Relaxed point defects in Sr4Bi2O (I4mm)

Each is one defect in a periodic cell, named by the atoms that it adds and removes. Nearby atoms may have rearranged, and its site needn't be the most stable one. Unless it was free, the lattice is the bulk crystal's, which may come from another functional.

Bi in place of one Sr atom (Bi17O8Sr31, charge -1), relaxed in r2SCAN+rVV10:
56
Lattice="-9.9889 0 0 0 -9.9889 0 -4.9945 -4.9945 17.528" pbc="T T T"
Sr -4.998 -0.113 0.019
Bi -7.338 -7.461 0.468
Bi -2.673 -7.444 0.504
Bi -7.458 -2.588 0.491
Bi -2.546 -2.587 0.463
Sr -7.576 -10.03 2.781
O -5.002 -10.038 2.816
Sr -2.434 -10.031 2.776
O -9.997 -5.045 2.755
Sr -10 -2.488 2.783
Sr -10.005 -7.559 2.949
O -5.004 -5.057 2.887
Sr -7.498 -5.012 2.922
Sr -2.508 -5.008 2.924
Sr -5.001 -2.537 2.922
Sr -5.004 -7.549 2.998
O -9.999 -10.031 3.344
Bi -7.491 -7.516 5.333
Bi -2.506 -7.517 5.334
Bi -7.492 -2.545 5.319
Bi -2.508 -2.544 5.324
Sr -9.996 -10.057 5.782
Sr -4.996 -10.047 5.789
Sr -9.993 -5.004 5.835
Sr -4.998 -5.023 5.839
Sr -12.464 -7.509 8.73
Sr -7.502 -7.511 8.736
Sr -12.468 -2.51 8.729
Sr -7.497 -2.509 8.739
Bi -9.984 -10.009 9.217
Bi -4.985 -10.013 9.163
Bi -9.981 -4.999 9.196
Bi -4.986 -5 9.186
O -7.482 -12.494 11.444
O -12.469 -7.507 11.372
O -7.488 -7.504 11.397
O -12.478 -12.496 11.474
Sr -4.983 -7.526 11.547
Sr -9.979 -12.493 11.647
Sr -4.986 -12.493 11.57
Sr -12.471 -9.992 11.619
Sr -7.488 -9.994 11.619
Sr -9.98 -7.505 11.63
Sr -12.469 -5.015 11.592
Sr -7.489 -5.009 11.596
Bi -4.986 -9.972 14.048
Bi -4.981 -5.076 13.959
Bi -9.979 -9.991 14.082
Bi -9.977 -5 14.094
Sr -12.563 -12.485 14.631
Sr -7.391 -12.487 14.67
Sr -12.524 -7.478 14.723
Sr -7.433 -7.472 14.705
Bi -5.004 -13.803 17.028
Sr -5.008 -10.03 17.512
Sr -9.998 -9.917 17.507

Bi in place of one Sr atom (Bi17O8Sr31, charge -3), loosely relaxed in r2SCAN+rVV10:
56
Lattice="-9.9889 0 0 0 -9.9889 0 -4.9945 -4.9945 17.528" pbc="T T T"
Sr -4.967 -9.956 0.008
Sr -9.954 -4.968 0.006
Bi -7.494 -7.497 0.406
Bi -2.46 -7.524 0.396
Bi -7.518 -2.458 0.397
Bi -2.456 -2.451 0.377
O -9.963 -9.964 2.383
O -4.992 -4.993 2.375
O -4.968 -9.974 2.743
O -9.969 -4.973 2.714
Sr -2.505 -5.007 2.659
Sr -5.005 -2.506 2.668
Sr -4.993 -7.465 2.774
Sr -7.461 -4.994 2.769
Sr -7.541 -9.986 2.973
Sr -2.396 -9.989 2.979
Sr -9.982 -7.538 2.965
Sr -9.986 -2.406 2.97
Bi -2.628 -7.261 5.132
Bi -2.771 -2.794 5.14
Bi -7.267 -2.638 5.133
Bi -7.431 -7.434 5.264
Sr -4.851 -10.039 5.748
Sr -10.03 -4.863 5.761
Sr -5.044 -5.048 5.949
Bi -10.815 -10.801 6.289
Sr -7.805 -12.28 8.299
Sr -12.293 -7.795 8.305
Sr -7.526 -7.518 8.549
Sr -12.428 -12.422 8.582
Bi -5.008 -9.972 9.205
Bi -9.981 -4.999 9.211
Bi -4.999 -4.988 9.246
Bi -9.882 -9.87 9.479
Sr -4.987 -12.465 11.634
Sr -12.47 -4.984 11.637
Sr -9.956 -12.453 11.732
Sr -12.457 -9.95 11.733
Sr -4.956 -7.465 11.67
Sr -7.467 -4.951 11.669
Sr -7.438 -9.961 11.77
Sr -9.965 -7.436 11.775
O -12.467 -12.462 11.88
O -7.466 -12.463 12.006
O -12.468 -7.462 12.006
O -7.448 -7.444 11.964
Bi -9.97 -9.97 14.13
Bi -4.954 -9.97 14.12
Bi -9.972 -4.953 14.119
Bi -4.964 -4.963 14.063
Sr -12.484 -12.482 14.528
Sr -7.45 -12.473 14.56
Sr -12.475 -7.45 14.56
Sr -7.441 -7.444 14.558
Sr -9.999 -9.998 17.443
Sr -14.961 -14.962 17.48

Bi in place of one Sr atom (Bi17O8Sr31, charge -5), relaxed in r2SCAN+rVV10:
56
Lattice="-9.9889 0 0 0 -9.9889 0 -4.9945 -4.9945 17.528" pbc="T T T"
Sr -4.984 -9.989 0.048
Sr -10.006 -4.998 0.071
Bi -7.292 -7.291 0.629
Bi -2.73 -7.269 0.624
Bi -7.281 -2.706 0.631
Bi -2.723 -2.71 0.625
Sr -7.602 -9.991 2.711
Sr -2.393 -9.988 2.701
Sr -9.998 -7.607 2.694
Sr -9.996 -2.378 2.685
O -9.998 -4.995 2.941
O -4.999 -9.989 2.985
Sr -5.002 -7.457 3.015
Sr -7.467 -4.998 3.009
Sr -2.54 -4.992 3.012
Sr -4.997 -2.533 3.016
O -9.989 -9.994 3.415
O -5.005 -4.996 3.423
Bi -7.542 -7.529 5.329
Bi -2.453 -7.535 5.323
Bi -7.543 -2.457 5.326
Bi -2.459 -2.457 5.329
Sr -4.997 -9.987 5.657
Sr -9.996 -4.991 5.661
Sr -9.996 -9.988 5.789
Sr -5.002 -4.995 5.817
Sr -12.462 -12.45 8.693
Sr -7.538 -12.45 8.689
Sr -12.461 -7.525 8.686
Sr -7.538 -7.523 8.693
Bi -5.006 -9.99 9.079
Bi -9.998 -4.991 9.079
Bi -5.008 -4.99 9.058
Bi -9.998 -9.988 9.212
O -12.478 -12.467 11.215
O -7.518 -12.468 11.205
O -12.477 -7.51 11.2
O -7.519 -7.508 11.216
Sr -5.006 -12.46 11.45
Sr -5.003 -7.516 11.442
Sr -12.473 -4.994 11.443
Sr -7.529 -4.991 11.447
Sr -9.999 -12.476 11.657
Sr -12.485 -9.986 11.663
Sr -7.51 -9.99 11.656
Sr -10.003 -7.502 11.66
Bi -5.01 -4.996 13.476
Bi -9.987 -9.994 14.001
Bi -5 -9.99 14.095
Bi -10.007 -4.999 14.09
Sr -12.87 -12.851 15.019
Sr -7.145 -12.849 15.043
Sr -7.153 -7.138 15.01
Sr -12.887 -7.114 15.057
Bi -5.051 -4.991 17.003
Sr -10.005 -9.985 17.281

Bi in place of one Sr atom (Bi17O8Sr31, charge -2, atomic moments summing to 0.6 μB), loosely relaxed in r2SCAN+rVV10:
56
Lattice="-9.9889 0 0 0 -9.9889 0 -4.9945 -4.9945 17.528" pbc="T T T"
Sr -9.931 -4.994 0.002
Bi -7.462 -7.513 0.413
Bi -2.473 -7.524 0.389
Bi -7.464 -2.471 0.422
Bi -2.474 -2.47 0.384
O -9.945 -9.988 2.351
O -4.974 -4.995 2.463
O -9.941 -4.997 2.665
Sr -2.461 -4.995 2.655
Sr -2.428 -9.986 2.786
Sr -4.981 -7.466 2.8
Sr -7.463 -4.995 2.775
Sr -4.978 -2.526 2.801
Sr -7.527 -9.992 2.939
O -4.952 -9.991 2.906
Sr -9.978 -7.574 2.955
Sr -9.985 -2.416 2.958
Bi -2.562 -7.124 5.226
Bi -7.407 -2.569 5.233
Bi -7.403 -7.44 5.257
Bi -2.559 -2.881 5.264
Sr -4.915 -9.996 5.704
Sr -9.886 -5.004 5.793
Sr -5.112 -5.002 5.948
Bi -11.405 -10.019 5.972
Sr -7.538 -12.388 8.532
Sr -12.415 -12.33 8.527
Sr -2.429 -7.654 8.495
Sr -7.535 -7.575 8.558
Bi -5.007 -9.985 9.22
Bi -9.97 -4.991 9.201
Bi -4.983 -4.993 9.257
Bi -9.908 -9.982 9.373
Sr -12.463 -4.994 11.646
Sr -9.961 -12.481 11.71
Sr -4.969 -12.483 11.677
Sr -12.454 -9.984 11.725
Sr -9.964 -7.489 11.715
Sr -4.965 -7.489 11.679
Sr -7.467 -4.99 11.675
Sr -7.452 -9.986 11.756
O -12.463 -12.483 11.884
O -7.461 -12.49 11.921
O -12.463 -7.489 11.911
O -7.461 -7.481 11.911
Bi -9.968 -9.987 14.128
Bi -4.955 -9.988 14.13
Bi -9.969 -4.991 14.099
Bi -4.964 -4.991 14.063
Sr -12.469 -12.494 14.541
Sr -7.455 -12.495 14.547
Sr -12.47 -7.479 14.546
Sr -7.457 -7.482 14.546
Sr -9.986 -9.99 17.467
Sr -14.919 -4.994 17.467
Sr -9.988 -4.994 17.452

Bi in place of one Sr atom (Bi17O8Sr31, charge -4, atomic moments summing to 0.5 μB), loosely relaxed in r2SCAN+rVV10:
56
Lattice="-9.9889 0 0 0 -9.9889 0 -4.9945 -4.9945 17.528" pbc="T T T"
Sr -4.968 -9.974 0.042
Sr -9.975 -4.973 0.041
Bi -7.511 -7.512 0.404
Bi -2.464 -7.518 0.405
Bi -7.515 -2.46 0.409
Bi -2.458 -2.458 0.388
O -5.011 -5.01 2.342
O -9.963 -9.959 2.368
O -9.98 -4.974 2.739
Sr -2.528 -4.993 2.686
Sr -4.991 -2.526 2.693
O -4.974 -9.98 2.764
Sr -5.002 -7.468 2.763
Sr -7.467 -5.002 2.76
Sr -7.547 -9.993 2.981
Sr -2.385 -10.002 3.002
Sr -9.991 -7.541 2.972
Sr -10.006 -2.397 2.988
Bi -2.647 -7.267 5.112
Bi -2.807 -2.814 5.122
Bi -7.267 -2.658 5.11
Bi -7.402 -7.404 5.237
Sr -4.863 -10.034 5.72
Sr -10.031 -4.859 5.733
Sr -5.029 -5.038 5.958
Bi -10.626 -10.642 6.219
Sr -7.878 -12.208 8.237
Sr -12.212 -7.877 8.234
Sr -12.339 -12.334 8.477
Sr -7.566 -7.557 8.513
Bi -5.01 -9.968 9.19
Bi -9.979 -5.007 9.194
Bi -4.998 -4.982 9.247
Bi -9.912 -9.9 9.596
Sr -4.99 -12.463 11.611
Sr -4.956 -7.47 11.644
Sr -12.467 -4.988 11.613
Sr -7.471 -4.953 11.646
Sr -9.958 -12.457 11.747
Sr -12.456 -9.955 11.758
Sr -7.452 -9.968 11.786
Sr -9.97 -7.451 11.792
O -12.474 -12.471 11.935
O -7.464 -12.471 12.042
O -12.475 -7.46 12.046
O -7.449 -7.446 11.986
Bi -4.962 -9.97 14.135
Bi -9.973 -4.957 14.137
Bi -4.967 -4.965 14.065
Bi -9.967 -9.968 14.171
Sr -12.486 -12.487 14.538
Sr -7.445 -7.445 14.547
Sr -7.452 -12.476 14.567
Sr -12.479 -7.45 14.568
Sr -10.002 -10.004 17.441
Sr -4.982 -4.979 17.472

Sr in place of one O atom (Bi16O7Sr33, charge +2), relaxed in r2SCAN+rVV10:
56
Lattice="-9.9889 0 0 0 -9.9889 0 -4.9945 -4.9945 17.528" pbc="T T T"
Bi -2.49 -7.437 0.343
Bi -7.507 -7.443 0.351
Bi -7.535 -2.468 0.406
Bi -2.452 -2.466 0.412
O -4.994 -9.955 2.552
Sr -10 -7.397 2.597
O -4.994 -4.949 2.586
Sr -4.995 -7.437 2.73
Sr -7.413 -9.958 2.792
Sr -2.575 -9.941 2.784
Sr -7.454 -4.959 2.78
Sr -2.533 -4.953 2.784
Sr -4.992 -2.473 2.757
Sr -9.98 -2.54 2.875
O -9.987 -5.001 3.04
Bi -7.372 -7.448 5.207
Bi -2.615 -7.44 5.212
Bi -7.392 -2.458 5.276
Bi -2.594 -2.445 5.273
Sr -9.982 -5.352 5.515
Sr -9.988 -9.413 5.747
Sr -4.988 -9.925 5.875
Sr -4.999 -4.972 5.852
Sr -9.987 -2.44 7.114
Sr -7.453 -7.425 8.715
Sr -2.541 -7.433 8.713
Sr -7.147 -12.45 8.883
Sr -2.844 -12.443 8.878
Bi -9.991 -9.928 9.125
Bi -9.988 -4.967 9.08
Bi -5.001 -9.896 9.205
Bi -4.991 -4.998 9.201
O -12.514 -12.441 11.441
O -7.465 -12.444 11.45
O -12.476 -7.446 11.357
O -7.503 -7.447 11.356
Sr -9.99 -12.446 11.533
Sr -9.989 -7.443 11.549
Sr -12.482 -9.924 11.593
Sr -7.498 -9.924 11.591
Sr -4.995 -7.447 11.592
Sr -12.479 -4.969 11.589
Sr -7.499 -4.97 11.592
Sr -4.994 -12.443 11.767
Bi -9.989 -9.936 13.977
Bi -4.994 -9.915 13.98
Bi -9.987 -4.963 13.982
Bi -4.992 -4.987 13.969
Sr -12.434 -12.442 14.562
Sr -7.541 -12.446 14.557
Sr -12.455 -7.45 14.604
Sr -7.52 -7.452 14.613
Sr -4.996 -9.911 17.259
Sr -4.995 -4.989 17.253
Sr -9.99 -14.952 17.425
Sr -9.985 -9.939 17.43

Sr in place of one O atom (Bi16O7Sr33, charge +4), relaxed in r2SCAN+rVV10:
56
Lattice="-9.9889 0 0 0 -9.9889 0 -4.9945 -4.9945 17.528" pbc="T T T"
Bi -7.52 -7.445 0.375
Bi -2.467 -7.45 0.371
Bi -7.561 -2.44 0.428
Bi -2.445 -2.447 0.41
O -4.995 -9.942 2.603
Sr -9.989 -7.304 2.641
Sr -7.32 -9.938 2.756
Sr -2.67 -9.948 2.754
Sr -4.994 -7.406 2.76
Sr -7.442 -4.949 2.824
Sr -2.552 -4.947 2.827
Sr -4.997 -2.479 2.789
Sr -9.995 -2.655 2.87
O -9.99 -5.005 3.071
O -4.997 -4.933 3.079
Bi -7.441 -7.505 5.173
Bi -2.545 -7.508 5.166
Bi -2.515 -2.352 5.239
Bi -7.482 -2.345 5.234
Sr -9.988 -5.372 5.599
Sr -4.999 -4.958 5.711
Sr -4.989 -9.915 5.906
Sr -9.987 -9.435 5.961
Sr -9.991 -2.471 7.178
Sr -7.426 -7.421 8.716
Sr -2.56 -7.431 8.729
Sr -7.128 -12.453 8.891
Sr -2.871 -12.446 8.882
Bi -9.975 -5.005 9.083
Bi -4.996 -5.006 9.137
Bi -9.976 -9.946 9.182
Bi -5.004 -9.895 9.199
O -12.512 -12.446 11.426
O -12.474 -7.45 11.377
Sr -9.991 -12.462 11.533
O -7.464 -12.45 11.475
O -7.497 -7.451 11.485
Sr -12.486 -9.931 11.583
Sr -7.487 -9.933 11.595
Sr -4.989 -7.451 11.572
Sr -9.989 -7.444 11.557
Sr -12.476 -4.97 11.554
Sr -7.496 -4.971 11.572
Sr -4.989 -12.44 11.738
Bi -4.98 -4.981 13.907
Bi -9.993 -9.951 13.952
Bi -4.982 -9.924 13.963
Bi -9.993 -4.959 13.967
Sr -12.44 -12.451 14.513
Sr -7.534 -12.453 14.489
Sr -12.462 -7.447 14.537
Sr -7.509 -7.447 14.48
Sr -5.004 -4.977 17.085
Sr -9.985 -9.931 17.242
Sr -5.003 -9.918 17.198
Sr -9.989 -4.957 17.337

Sr in place of one O atom (Bi16O7Sr33, charge +3, atomic moments summing to 0.2 μB), relaxed in r2SCAN+rVV10:
56
Lattice="-9.9889 0 0 0 -9.9889 0 -4.9945 -4.9945 17.528" pbc="T T T"
Bi -7.527 -7.459 0.362
Bi -2.467 -7.456 0.36
Bi -7.556 -2.447 0.422
Bi -2.436 -2.447 0.421
O -4.995 -9.952 2.542
Sr -9.993 -7.361 2.628
O -4.994 -4.945 2.564
Sr -4.995 -7.427 2.722
Sr -4.994 -2.477 2.75
Sr -7.368 -9.948 2.773
Sr -2.622 -9.944 2.769
Sr -7.449 -4.959 2.774
Sr -2.539 -4.955 2.779
Sr -9.987 -2.591 2.873
O -9.988 -5.003 3.028
Bi -7.393 -7.465 5.19
Bi -2.595 -7.462 5.19
Bi -7.422 -2.424 5.253
Bi -2.567 -2.418 5.253
Sr -9.987 -5.361 5.544
Sr -9.985 -9.423 5.836
Sr -4.988 -9.92 5.907
Sr -4.999 -4.97 5.861
Sr -9.989 -2.462 7.147
Sr -7.446 -7.424 8.735
Sr -2.543 -7.436 8.73
Sr -7.143 -12.444 8.902
Sr -2.849 -12.435 8.9
Bi -9.991 -9.935 9.141
Bi -9.985 -4.984 9.084
Bi -5 -9.895 9.21
Bi -4.99 -4.996 9.19
O -12.511 -12.44 11.448
O -12.475 -7.446 11.361
O -7.502 -7.447 11.367
Sr -9.988 -12.448 11.539
O -7.465 -12.444 11.452
Sr -12.483 -9.923 11.601
Sr -7.495 -9.924 11.6
Sr -9.989 -7.444 11.561
Sr -4.994 -7.449 11.589
Sr -12.475 -4.969 11.585
Sr -7.5 -4.97 11.591
Sr -4.993 -12.438 11.762
Bi -4.99 -4.986 13.942
Bi -9.989 -9.938 13.988
Bi -4.992 -9.915 13.979
Bi -9.987 -4.961 13.977
Sr -12.432 -12.442 14.547
Sr -7.542 -12.443 14.546
Sr -12.457 -7.451 14.592
Sr -7.518 -7.453 14.592
Sr -4.996 -9.918 17.241
Sr -4.996 -4.976 17.181
Sr -9.989 -9.938 17.416
Sr -9.991 -4.961 17.386

Sr in place of one Bi atom (Bi15O8Sr33, charge +1, atomic moments summing to 0.5 μB), loosely relaxed in r2SCAN+rVV10:
56
Lattice="-9.9889 0 0 0 -9.9889 0 -4.9945 -4.9945 17.528" pbc="T T T"
Bi -7.389 -7.391 0.35
Bi -2.529 -7.422 0.417
Bi -7.393 -2.556 0.398
Bi -2.521 -2.525 0.404
Sr -4.902 -4.954 0.576
O -9.96 -9.973 2.527
O -4.974 -9.972 2.737
O -9.961 -4.982 2.741
Sr -7.478 -9.973 2.807
Sr -2.464 -9.973 2.83
Sr -9.96 -7.488 2.814
Sr -9.962 -2.474 2.822
Sr -4.971 -7.536 2.969
Sr -7.522 -4.981 2.959
O -4.961 -4.975 2.991
Sr -2.404 -4.981 2.998
Sr -4.97 -2.418 2.986
Bi -7.51 -7.514 5.293
Bi -2.44 -7.517 5.297
Bi -7.511 -2.446 5.295
Bi -2.441 -2.444 5.302
Sr -4.984 -4.986 5.796
Sr -4.99 -9.972 5.898
Sr -9.962 -4.987 5.897
Sr -9.972 -9.977 5.963
Sr -7.542 -7.519 8.748
Sr -2.513 -7.511 8.729
Sr -7.536 -2.492 8.744
Sr -2.516 -2.495 8.733
Bi -5.047 -5.01 9.131
Bi -10.006 -10.001 9.244
Bi -5.045 -9.997 9.181
Bi -10.01 -5.01 9.18
O -12.541 -7.479 11.342
O -12.542 -12.521 11.377
O -7.514 -12.508 11.418
Sr -5.032 -12.492 11.503
O -7.521 -7.501 11.485
Sr -5.027 -7.516 11.519
Sr -12.521 -5.011 11.481
Sr -7.545 -5.006 11.538
Sr -10.032 -12.512 11.609
Sr -12.532 -9.996 11.587
Sr -10.045 -7.5 11.638
Sr -7.523 -10.01 11.653
Bi -5.069 -5.026 13.988
Bi -4.935 -10.012 14.073
Bi -10.025 -4.981 14.073
Sr -12.739 -12.755 14.528
Sr -7.382 -7.393 14.54
Sr -7.362 -12.606 14.577
Sr -12.671 -7.29 14.58
Sr -10.267 -10.089 14.875
Sr -9.963 -14.968 17.489
Sr -14.966 -9.973 17.489
Sr -4.999 -4.991 17.512

Sr in place of one Bi atom (Bi15O8Sr33, charge +3), loosely relaxed in r2SCAN+rVV10:
56
Lattice="-9.9889 0 0 0 -9.9889 0 -4.9945 -4.9945 17.528" pbc="T T T"
Sr -0.11 -4.987 0.031
Bi -7.354 -7.424 0.26
Bi -7.347 -2.562 0.276
Bi -2.391 -7.513 0.43
Sr -4.516 -4.999 0.361
Bi -2.401 -2.467 0.407
O -9.88 -9.987 2.523
O -4.913 -9.986 2.638
Sr -7.404 -9.988 2.737
O -9.89 -4.992 2.723
Sr -2.398 -9.987 2.818
Sr -9.888 -7.507 2.807
Sr -7.405 -4.994 2.784
O -4.846 -4.996 2.787
Sr -9.891 -2.479 2.799
Sr -4.892 -7.533 2.874
Sr -4.891 -2.454 2.865
Sr -2.342 -4.997 3.036
Bi -7.421 -7.517 5.202
Bi -7.421 -2.47 5.193
Bi -2.395 -7.531 5.3
Bi -2.394 -2.454 5.269
Sr -4.933 -9.984 5.831
Sr -9.876 -4.997 5.801
Sr -4.941 -5.001 5.767
Sr -9.921 -9.982 5.882
Sr -7.518 -7.491 8.522
Sr -7.518 -2.501 8.501
Sr -2.517 -2.488 8.564
Sr -2.516 -7.515 8.663
Bi -5.067 -10.005 9.206
Bi -9.982 -4.986 9.174
Bi -5.085 -4.984 9.156
Bi -9.989 -10.01 9.268
Sr -12.528 -4.998 11.399
Sr -5.079 -12.494 11.602
Sr -12.563 -9.997 11.59
O -12.548 -7.469 11.614
Sr -5.069 -7.491 11.587
Sr -7.572 -4.996 11.632
Sr -10.03 -12.498 11.666
Sr -7.509 -9.996 11.67
Sr -10.038 -7.494 11.651
O -12.544 -12.521 11.809
O -7.56 -7.531 11.945
O -7.56 -12.455 11.98
Bi -10.034 -5.026 14.047
Bi -5.193 -4.996 14.009
Bi -4.886 -9.983 14.122
Sr -12.702 -12.936 14.319
Sr -12.725 -7.01 14.41
Sr -7.506 -12.518 14.544
Sr -7.5 -7.456 14.509
Sr -11.86 -9.992 15.603
Sr -14.965 -4.989 17.487
Sr -9.874 -4.988 17.457

Sr in place of one Bi atom (Bi15O8Sr33, charge +5), relaxed in r2SCAN+rVV10:
56
Lattice="-9.9889 0 0 0 -9.9889 0 -4.9945 -4.9945 17.528" pbc="T T T"
Sr -4.986 -0.207 0.056
Bi -7.445 -7.362 0.268
Bi -2.539 -7.369 0.282
Sr -5.004 -4.581 0.413
Bi -2.479 -2.455 0.389
Bi -7.505 -2.444 0.406
O -9.985 -9.904 2.493
O -4.99 -9.921 2.731
Sr -9.986 -7.428 2.742
O -9.986 -4.934 2.68
Sr -7.512 -9.912 2.785
Sr -2.471 -9.914 2.787
Sr -4.994 -7.442 2.792
O -4.994 -4.878 2.828
Sr -9.989 -2.415 2.796
Sr -7.542 -4.914 2.878
Sr -2.446 -4.913 2.867
Sr -4.991 -2.368 3.039
Bi -7.515 -7.446 5.171
Bi -2.462 -7.445 5.17
Bi -7.536 -2.397 5.227
Bi -2.44 -2.402 5.232
Sr -4.99 -9.878 5.733
Sr -4.991 -4.963 5.699
Sr -9.988 -4.942 5.751
Sr -9.985 -9.92 5.861
Sr -7.48 -7.445 8.445
Sr -2.527 -7.44 8.443
Sr -7.485 -2.503 8.471
Sr -2.508 -2.495 8.48
Bi -5.003 -9.944 9.146
Bi -5.001 -5.01 9.148
Bi -9.994 -4.988 9.177
Bi -9.995 -9.957 9.337
Sr -4.998 -12.492 11.422
Sr -9.993 -12.569 11.557
Sr -12.577 -9.973 11.564
Sr -7.407 -9.976 11.568
Sr -4.996 -7.49 11.605
Sr -9.993 -7.39 11.59
Sr -12.497 -5.012 11.598
Sr -7.486 -5.009 11.604
O -12.494 -12.455 11.894
O -7.49 -12.456 11.906
O -12.433 -7.524 11.994
O -7.556 -7.527 12.002
Bi -5 -9.957 14.029
Bi -4.994 -5.115 13.974
Bi -9.996 -4.89 14.111
Sr -12.966 -12.662 14.36
Sr -6.991 -12.667 14.381
Sr -12.613 -7.361 14.543
Sr -7.362 -7.362 14.525
Sr -9.981 -12.086 15.768
Sr -4.988 -9.882 17.452
Sr -4.998 -4.987 17.474

Sr in place of one Bi atom (Bi15O8Sr33, charge -1, atomic moments summing to 1 μB), relaxed in r2SCAN+rVV10:
56
Lattice="-9.9889 0 0 0 -9.9889 0 -4.9945 -4.9945 17.528" pbc="T T T"
Bi -7.583 -7.51 0.406
Bi -2.569 -7.511 0.394
Bi -7.585 -2.497 0.422
Bi -2.567 -2.499 0.4
O -5.097 -10.001 2.708
Sr -2.632 -10 2.739
O -10.067 -5.008 2.69
O -5.096 -5.001 2.664
Sr -7.574 -9.999 2.834
Sr -10.083 -7.478 2.782
Sr -5.097 -7.498 2.799
Sr -2.587 -5.007 2.786
Sr -10.083 -2.536 2.805
Sr -5.093 -2.509 2.81
O -10.105 -9.999 2.895
Sr -7.582 -5.005 2.852
Bi -2.646 -7.466 5.193
Bi -2.629 -2.561 5.211
Bi -7.58 -7.53 5.3
Bi -7.606 -2.476 5.324
Sr -10.281 -9.981 5.419
Sr -5.053 -10 5.832
Sr -5.01 -5.002 5.802
Sr -10.083 -5.052 5.898
Sr -9.292 -9.925 8.535
Sr -12.433 -12.406 8.602
Sr -12.414 -7.586 8.555
Sr -7.243 -7.137 8.636
Sr -7.287 -2.811 8.657
Bi -5.125 -9.976 9.184
Bi -9.93 -4.98 9.237
Bi -4.807 -4.971 9.243
Sr -4.932 -12.462 11.729
Sr -9.896 -12.447 11.675
Sr -12.416 -9.968 11.67
Sr -7.437 -9.98 11.73
Sr -9.908 -7.506 11.674
Sr -4.93 -7.488 11.738
Sr -12.391 -4.987 11.699
Sr -7.44 -4.986 11.833
O -12.43 -12.47 11.905
O -7.393 -12.52 12.035
O -12.441 -7.476 11.965
O -7.396 -7.444 12.034
Bi -9.953 -9.978 14.135
Bi -4.929 -9.981 14.126
Bi -9.955 -4.984 14.129
Bi -4.907 -4.979 14.118
Sr -12.416 -12.462 14.526
Sr -12.414 -7.495 14.542
Sr -7.461 -12.453 14.568
Sr -7.464 -7.506 14.566
Sr -10.082 -5.004 17.448
Sr -5.054 -5.004 17.38
Sr -10.072 -9.993 17.486
Sr -5.048 -9.992 17.458

Sr in place of one Bi atom (Bi15O8Sr33, charge -3, atomic moments summing to 1 μB), loosely relaxed in r2SCAN+rVV10:
56
Lattice="-9.9889 0 0 0 -9.9889 0 -4.9945 -4.9945 17.528" pbc="T T T"
Bi -7.518 -7.516 0.392
Bi -2.476 -7.513 0.394
Bi -7.516 -2.474 0.393
Bi -2.474 -2.472 0.392
O -4.995 -4.995 2.491
O -4.995 -9.989 2.569
O -9.99 -4.995 2.569
O -9.989 -9.989 2.818
Sr -7.468 -9.991 2.804
Sr -2.52 -9.986 2.805
Sr -9.993 -7.468 2.806
Sr -4.996 -7.484 2.766
Sr -7.485 -4.996 2.765
Sr -2.505 -4.993 2.766
Sr -9.987 -2.521 2.804
Sr -4.993 -2.504 2.764
Bi -7.439 -7.442 5.187
Bi -2.545 -7.443 5.172
Bi -7.435 -2.553 5.165
Bi -2.547 -2.549 5.188
Sr -9.985 -9.991 5.517
Sr -4.996 -4.996 5.851
Sr -4.988 -9.991 5.958
Sr -9.99 -4.993 5.958
Sr -2.562 -7.441 8.54
Sr -7.467 -2.539 8.531
Sr -7.442 -7.421 8.552
Sr -2.594 -2.574 8.557
Sr -10.015 -9.999 8.742
Bi -5.02 -4.991 9.242
Bi -5.019 -9.987 9.282
Bi -10.012 -4.986 9.283
Sr -10.012 -12.47 11.731
Sr -5.022 -12.475 11.741
Sr -12.493 -9.993 11.723
Sr -7.529 -9.988 11.73
Sr -10.007 -7.508 11.72
Sr -5.012 -7.504 11.738
Sr -12.496 -4.999 11.74
Sr -7.524 -4.988 11.739
O -12.544 -12.521 12.056
O -7.48 -12.518 12.077
O -12.541 -7.457 12.066
O -7.48 -7.456 12.05
Bi -5.012 -9.988 14.143
Bi -10.01 -4.997 14.143
Bi -5.013 -4.997 14.142
Bi -10.011 -9.987 14.163
Sr -12.5 -12.481 14.555
Sr -7.522 -12.474 14.562
Sr -12.492 -7.507 14.556
Sr -7.516 -7.497 14.553
Sr -4.999 -4.993 17.42
Sr -9.992 -9.987 17.475
Sr -5 -9.988 17.473
Sr -9.991 -4.992 17.474

Sr in place of one Bi atom (Bi15O8Sr33, charge +2, atomic moments summing to 0.2 μB), relaxed in r2SCAN+rVV10:
56
Lattice="-9.9889 0 0 0 -9.9889 0 -4.9945 -4.9945 17.528" pbc="T T T"
Bi -7.293 -7.398 0.236
Bi -7.283 -2.607 0.299
Sr -4.503 -5.03 0.394
Bi -2.353 -2.488 0.428
Bi -2.342 -7.516 0.454
O -9.838 -9.993 2.542
Sr -7.367 -9.996 2.724
O -4.877 -9.995 2.668
Sr -2.361 -9.996 2.831
Sr -9.849 -7.508 2.808
O -9.844 -5.001 2.776
Sr -7.366 -5.008 2.8
O -4.813 -5.007 2.841
Sr -9.849 -2.493 2.79
Sr -4.851 -7.543 2.891
Sr -4.854 -2.465 2.875
Sr -2.298 -5.009 3.019
Bi -7.395 -7.533 5.221
Bi -7.394 -2.47 5.2
Bi -2.366 -7.54 5.313
Bi -2.364 -2.464 5.288
Sr -4.917 -9.989 5.844
Sr -9.864 -5.003 5.798
Sr -4.911 -5.008 5.768
Sr -9.906 -9.988 5.892
Sr -7.564 -2.5 8.507
Sr -7.573 -7.486 8.551
Sr -2.552 -2.486 8.598
Sr -2.555 -7.502 8.714
Bi -5.157 -4.958 9.142
Bi -5.144 -10.013 9.184
Bi -10.018 -4.967 9.17
Bi -10.016 -10.014 9.25
O -12.63 -7.452 11.256
Sr -12.588 -5.003 11.407
Sr -5.133 -12.481 11.607
Sr -12.613 -9.962 11.556
Sr -5.109 -7.484 11.565
Sr -10.088 -12.496 11.673
Sr -7.564 -9.993 11.703
Sr -10.139 -7.506 11.672
Sr -7.637 -4.998 11.666
O -12.605 -12.518 11.763
O -7.62 -7.532 11.946
O -7.615 -12.451 11.994
Bi -5.243 -4.985 14.018
Bi -4.858 -9.962 14.114
Bi -10.122 -5.041 14.069
Sr -12.782 -12.873 14.337
Sr -7.536 -7.507 14.538
Sr -7.573 -12.458 14.569
Sr -12.835 -7.026 14.593
Sr -11.397 -9.924 15.311
Sr -14.953 -14.962 17.511
Sr -14.967 -10.005 17.487
Sr -9.842 -4.991 17.461
